Relaxed structures from a DFT study of the Σ59 (553)[1-10] symmetric tilt grain boundary in diamond-cubic C

They can include metastable forms and reference structures, such as a clean host or a free molecule. Learned potentials proposed many of the starting structures, and made any amorphous part.

One form of the boundary (C88), relaxed in r2SCAN:
88
Lattice="2.5173 0 0 1.2587 9.668 0 0 0 20.5662" pbc="T T T"
C 1.888 3.514 0.205
C 1.888 6.484 0.283
C 3.147 5.657 0.649
C 3.147 8.601 0.705
C 1.888 7.798 1.084
C 0.629 1.058 1.202
C 1.888 0.248 1.51
C 1.888 3.173 1.705
C 0.629 2.356 2.063
C 3.147 5.316 2.158
C 1.888 4.463 2.506
C 1.888 7.484 2.624
C 3.147 6.663 2.944
C 3.147 9.612 2.972
C 1.888 8.849 3.39
C 0.629 1.996 3.622
C 1.888 1.177 3.889
C 1.888 4.076 4.026
C 3.147 6.231 4.369
C 0.629 3.278 4.46
C 1.888 5.399 4.667
C 1.888 9.146 4.96
C 1.888 0.345 5.203
C 3.147 7.148 5.598
C 1.888 7.961 5.844
C 1.888 5.244 6.15
C 0.629 3.111 6.226
C 3.147 5.992 6.541
C 1.888 0.881 6.689
C 1.888 3.866 6.706
C 0.629 1.722 7.003
C 1.888 8.411 7.327
C 3.147 9.252 7.616
C 3.147 6.331 7.944
C 1.888 7.147 8.233
C 1.888 4.165 8.26
C 0.629 2.047 8.619
C 3.147 4.985 8.655
C 1.888 2.853 9.017
C 3.147 9.595 9.133
C 0.629 0.746 9.46
C 1.888 7.477 9.687
C 3.147 8.288 10.001
C 3.147 5.319 10.148
C 1.888 6.154 10.488
C 1.888 3.183 10.566
C 0.629 4.011 10.932
C 0.629 1.067 10.989
C 1.888 1.87 11.367
C 3.147 8.61 11.485
C 1.888 9.42 11.793
C 1.888 6.495 11.988
C 3.147 7.312 12.346
C 0.629 4.352 12.442
C 1.888 5.205 12.789
C 1.888 2.184 12.907
C 0.629 3.005 13.227
C 0.629 0.056 13.255
C 1.888 0.819 13.673
C 3.147 7.672 13.905
C 1.888 8.491 14.172
C 1.888 5.592 14.309
C 0.629 3.437 14.652
C 3.147 6.39 14.743
C 1.888 4.269 14.95
C 1.888 0.522 15.243
C 1.888 9.323 15.486
C 0.629 2.52 15.881
C 1.888 1.707 16.127
C 1.888 4.424 16.433
C 3.147 6.557 16.509
C 0.629 3.676 16.824
C 1.888 5.802 16.989
C 1.888 8.787 16.972
C 3.147 7.946 17.287
C 1.888 1.257 17.61
C 0.629 0.416 17.899
C 0.629 3.337 18.227
C 1.888 2.521 18.516
C 1.888 5.503 18.543
C 0.629 4.683 18.938
C 3.147 7.621 18.902
C 1.888 6.815 19.3
C 0.629 0.073 19.416
C 3.147 8.922 19.743
C 1.888 2.191 19.971
C 0.629 1.38 20.284
C 0.629 4.349 20.431

One form of the boundary (C92), relaxed in r2SCAN:
92
Lattice="2.5173 0 0 1.2587 9.668 0 0 0 21.6476" pbc="T T T"
C 0.629 3.377 0.19
C 3.147 6.304 0.405
C 1.888 5.49 0.751
C 1.888 8.454 0.768
C 1.888 0.922 1.155
C 3.147 7.637 1.174
C 0.629 0.102 1.492
C 0.629 3.044 1.693
C 1.888 2.224 1.997
C 1.888 5.163 2.277
C 0.629 4.329 2.601
C 3.147 7.325 2.75
C 1.888 9.451 2.939
C 1.888 6.509 3.112
C 3.147 8.708 3.421
C 1.888 1.854 3.469
C 0.629 1.029 3.728
C 0.629 3.935 4.135
C 1.888 3.077 4.411
C 1.888 6.124 4.624
C 3.147 5.266 4.948
C 3.147 9.131 5.027
C 0.629 0.349 5.068
C 1.888 2.38 5.785
C 1.888 7.161 5.889
C 0.629 1.485 6.003
C 3.147 8.027 6.09
C 3.147 5.23 6.535
C 1.888 6.03 6.894
C 1.888 3.149 7.081
C 0.629 3.957 7.347
C 0.629 1.162 7.505
C 3.147 8.565 7.71
C 1.888 1.918 7.955
C 1.888 9.402 8.08
C 1.888 6.44 8.346
C 3.147 7.273 8.634
C 0.629 4.326 8.866
C 1.888 5.141 9.2
C 1.888 2.227 9.39
C 0.629 0.058 9.68
C 0.629 3.04 9.728
C 1.888 0.885 10.081
C 3.147 7.605 10.149
C 1.888 8.418 10.484
C 1.888 5.472 10.702
C 3.147 6.291 11.014
C 0.629 3.364 11.229
C 1.888 1.214 11.592
C 1.888 4.178 11.575
C 0.629 2.031 11.998
C 1.888 8.746 11.979
C 3.147 9.566 12.315
C 3.147 6.624 12.517
C 1.888 7.444 12.821
C 1.888 4.504 13.101
C 3.147 5.339 13.424
C 0.629 2.343 13.574
C 1.888 0.217 13.763
C 1.888 3.159 13.936
C 0.629 0.96 14.245
C 1.888 7.814 14.292
C 3.147 8.639 14.552
C 3.147 5.733 14.959
C 1.888 6.591 15.235
C 1.888 3.544 15.448
C 0.629 4.402 15.772
C 0.629 0.537 15.851
C 3.147 9.319 15.892
C 1.888 7.288 16.608
C 1.888 2.507 16.713
C 3.147 8.183 16.827
C 0.629 1.641 16.914
C 0.629 4.438 17.359
C 1.888 3.638 17.718
C 1.888 6.519 17.905
C 3.147 5.711 18.17
C 3.147 8.506 18.329
C 0.629 1.103 18.534
C 1.888 7.75 18.778
C 1.888 0.266 18.904
C 1.888 3.228 19.17
C 0.629 2.395 19.458
C 3.147 5.342 19.69
C 1.888 4.527 20.024
C 1.888 7.441 20.214
C 3.147 9.61 20.504
C 3.147 6.628 20.552
C 1.888 8.783 20.905
C 0.629 2.063 20.973
C 1.888 1.25 21.308
C 1.888 4.196 21.526

The cleaved cell (C92), relaxed in r2SCAN with forces of up to 0.14 eV/Å left:
92
Lattice="2.5173 0 0 1.2587 9.668 0 0 0 34.6476" pbc="T T F"
C 0.63 3.442 6.217
C 0.63 2.005 6.326
C 1.889 4.147 6.279
C 1.889 1.316 6.484
C 1.889 5.531 6.72
C 3.147 6.152 7.05
C 3.147 9.662 7.073
C 1.889 9.078 7.455
C 3.147 7.048 8.295
C 1.889 7.936 8.463
C 1.889 5.086 9.289
C 3.147 5.91 9.378
C 1.889 1.093 9.585
C 0.63 1.757 9.586
C 1.889 8.559 9.979
C 1.889 3.917 10.206
C 3.147 9.417 10.232
C 0.63 3.051 10.291
C 3.147 6.538 10.812
C 1.889 7.386 10.999
C 1.889 4.554 11.604
C 1.889 0.277 11.769
C 3.147 5.385 11.829
C 0.63 2.561 11.901
C 0.63 1.06 12.239
C 1.889 3.268 12.407
C 1.889 7.894 12.457
C 3.147 8.738 12.669
C 3.147 5.862 13.301
C 1.889 6.731 13.506
C 1.889 3.675 13.839
C 0.63 0.67 13.977
C 3.147 9.459 14.015
C 0.63 4.544 14.138
C 1.889 7.46 14.846
C 1.889 2.644 15.016
C 3.147 8.357 15.032
C 0.63 1.769 15.144
C 0.63 4.574 15.686
C 1.889 3.77 16.043
C 1.889 6.681 16.155
C 3.147 5.871 16.445
C 3.147 8.677 16.56
C 0.63 1.24 16.795
C 1.889 7.919 17.016
C 1.889 0.417 17.166
C 1.889 3.371 17.471
C 0.63 2.537 17.741
C 3.147 5.505 17.964
C 1.889 4.685 18.303
C 1.889 7.606 18.464
C 1.889 0.092 18.772
C 3.147 6.793 18.811
C 0.63 2.206 19.249
C 1.889 8.938 19.171
C 1.889 1.395 19.585
C 1.889 4.353 19.798
C 0.63 3.527 20.103
C 3.147 6.468 20.315
C 1.889 5.655 20.661
C 1.889 8.607 20.691
C 1.889 1.068 21.081
C 3.147 7.793 21.094
C 0.63 0.251 21.424
C 0.63 3.194 21.6
C 1.889 2.372 21.912
C 1.889 5.327 22.182
C 0.63 4.486 22.479
C 3.147 7.481 22.685
C 1.889 9.599 22.882
C 1.889 6.674 23.04
C 1.889 2.007 23.391
C 3.147 8.856 23.361
C 0.63 1.18 23.667
C 0.63 4.11 24.004
C 1.889 3.292 24.306
C 1.889 6.224 24.643
C 3.147 5.414 24.72
C 3.147 9.232 24.974
C 0.63 0.471 25.061
C 1.889 2.503 25.595
C 0.63 1.811 25.762
C 1.889 7.205 25.988
C 3.147 8.109 26.09
C 1.889 6.09 27.08
C 3.147 5.484 27.446
C 3.147 9.026 27.361
C 1.889 9.6 27.772
C 0.63 4.156 28.074
C 0.63 1.308 28.315
C 1.889 3.467 28.281
C 1.889 2.018 28.431

The cleaved cell (C92, net moment 2 μB), relaxed in r2SCAN under constraints:
92
Lattice="2.5173 0 0 1.2587 9.668 0 0 0 34.6476" pbc="T T F"
C 3.147 8.252 6.304
C 1.888 8.962 6.313
C 3.147 6.823 6.547
C 0.629 0.706 6.711
C 1.888 6.144 6.76
C 1.888 1.358 7.012
C 1.888 4.838 7.401
C 0.629 4.238 7.766
C 1.888 2.145 8.352
C 0.629 2.995 8.66
C 0.629 0.088 9.006
C 1.888 0.877 9.246
C 3.147 7.58 9.398
C 1.888 8.374 9.567
C 1.888 5.478 9.974
C 3.147 6.265 10.122
C 0.629 3.354 10.314
C 1.888 1.214 10.733
C 1.888 4.178 10.716
C 0.629 2.031 11.138
C 1.888 8.746 11.119
C 3.147 9.566 11.456
C 3.147 6.624 11.658
C 1.888 7.444 11.961
C 1.888 4.504 12.241
C 3.147 5.339 12.565
C 0.629 2.343 12.714
C 1.888 0.217 12.904
C 1.888 3.159 13.077
C 0.629 0.96 13.386
C 1.888 7.814 13.433
C 3.147 8.639 13.693
C 3.147 5.733 14.1
C 1.888 6.591 14.376
C 1.888 3.544 14.589
C 0.629 4.402 14.913
C 0.629 0.537 14.992
C 3.147 9.319 15.033
C 1.888 7.288 15.749
C 1.888 2.507 15.854
C 3.147 8.183 15.967
C 0.629 1.641 16.054
C 0.629 4.438 16.499
C 1.888 3.638 16.858
C 1.888 6.519 17.046
C 3.147 5.711 17.311
C 3.147 8.506 17.469
C 0.629 1.103 17.675
C 1.888 7.75 17.919
C 1.888 0.266 18.045
C 1.888 3.228 18.31
C 0.629 2.395 18.599
C 3.147 5.342 18.83
C 1.888 4.527 19.164
C 1.888 7.441 19.354
C 3.147 9.61 19.644
C 3.147 6.628 19.693
C 1.888 8.783 20.046
C 0.629 2.063 20.114
C 1.888 1.25 20.449
C 1.888 4.196 20.666
C 0.629 3.377 20.978
C 3.147 6.304 21.193
C 1.888 5.503 21.491
C 1.888 8.464 21.583
C 1.888 0.919 22
C 3.147 7.647 21.972
C 0.629 0.103 22.356
C 0.629 3.025 22.509
C 1.888 2.208 22.856
C 1.888 5.154 22.973
C 0.629 4.359 23.172
C 3.147 7.325 23.536
C 1.888 6.507 23.841
C 1.888 9.445 23.853
C 3.146 8.68 24.296
C 1.888 1.831 24.427
C 0.629 1.007 24.711
C 1.888 3.095 25.214
C 1.888 5.831 25.168
C 0.629 3.771 25.353
C 3.146 5.207 25.454
C 3.146 9.012 25.979
C 0.629 0.253 26.099
C 3.146 7.877 26.99
C 0.629 1.26 27.245
C 1.888 7.321 27.424
C 1.887 1.844 27.642
C 1.887 6.034 28.11
C 1.887 3.186 28.221
C 0.629 3.89 28.343
C 3.146 5.343 28.284

The cleaved cell (C92, net moment 2 μB), relaxed in r2SCAN under constraints:
92
Lattice="2.5173 0 0 1.2587 9.668 0 0 0 34.6476" pbc="T T F"
C 1.888 2.351 6.59
C 0.629 3.061 6.66
C 1.888 0.915 6.779
C 0.629 0.237 6.996
C 0.629 4.436 7.152
C 1.888 5.027 7.536
C 1.888 8.597 7.64
C 3.147 8 8.013
C 1.888 5.919 8.797
C 3.147 6.826 8.994
C 0.629 2.557 9.498
C 1.888 1.917 9.605
C 1.888 4.796 9.893
C 0.629 3.924 9.992
C 1.888 9.594 10.249
C 1.888 0.689 10.392
C 3.147 7.44 10.559
C 1.888 8.278 10.876
C 1.888 5.438 11.253
C 3.147 6.242 11.504
C 0.629 3.456 11.665
C 1.888 4.178 12.039
C 1.888 1.214 12.056
C 1.888 8.746 12.443
C 0.629 2.031 12.462
C 3.147 9.566 12.78
C 3.147 6.624 12.981
C 1.888 7.444 13.285
C 1.888 4.504 13.565
C 3.147 5.339 13.889
C 0.629 2.343 14.038
C 1.888 0.217 14.227
C 1.888 3.159 14.4
C 0.629 0.96 14.709
C 1.888 7.814 14.757
C 3.147 8.639 15.016
C 3.147 5.733 15.423
C 1.888 6.591 15.699
C 1.888 3.544 15.912
C 0.629 4.402 16.236
C 0.629 0.537 16.315
C 3.147 9.319 16.356
C 1.888 7.288 17.073
C 1.888 2.507 17.177
C 3.147 8.183 17.291
C 0.629 1.641 17.378
C 0.629 4.438 17.823
C 1.888 3.638 18.182
C 1.888 6.519 18.369
C 3.147 5.711 18.635
C 3.147 8.506 18.793
C 0.629 1.103 18.998
C 1.888 7.75 19.243
C 1.888 0.266 19.368
C 1.888 3.228 19.634
C 0.629 2.395 19.922
C 3.147 5.342 20.154
C 1.888 4.527 20.488
C 1.888 7.441 20.678
C 3.147 6.628 21.016
C 3.147 9.61 20.968
C 0.629 2.063 21.437
C 1.888 8.783 21.369
C 1.888 1.25 21.772
C 1.888 4.196 21.99
C 0.629 3.377 22.302
C 3.147 6.304 22.517
C 1.888 5.481 22.852
C 1.888 8.466 22.872
C 1.888 0.927 23.279
C 3.147 7.656 23.253
C 0.629 0.11 23.615
C 0.629 3.044 23.831
C 1.888 2.221 24.138
C 1.888 5.161 24.398
C 0.629 4.333 24.739
C 3.147 7.316 24.849
C 1.888 6.526 25.033
C 1.888 9.445 25.072
C 3.147 8.705 25.527
C 1.888 1.827 25.629
C 0.629 1.004 25.89
C 0.629 3.899 26.303
C 1.888 3.069 26.574
C 3.147 5.081 27.223
C 3.147 9.068 27.168
C 0.629 0.27 27.292
C 1.888 5.676 27.554
C 1.888 2.269 27.884
C 1.888 7.071 27.917
C 3.147 7.75 27.854
C 0.629 1.578 28.058
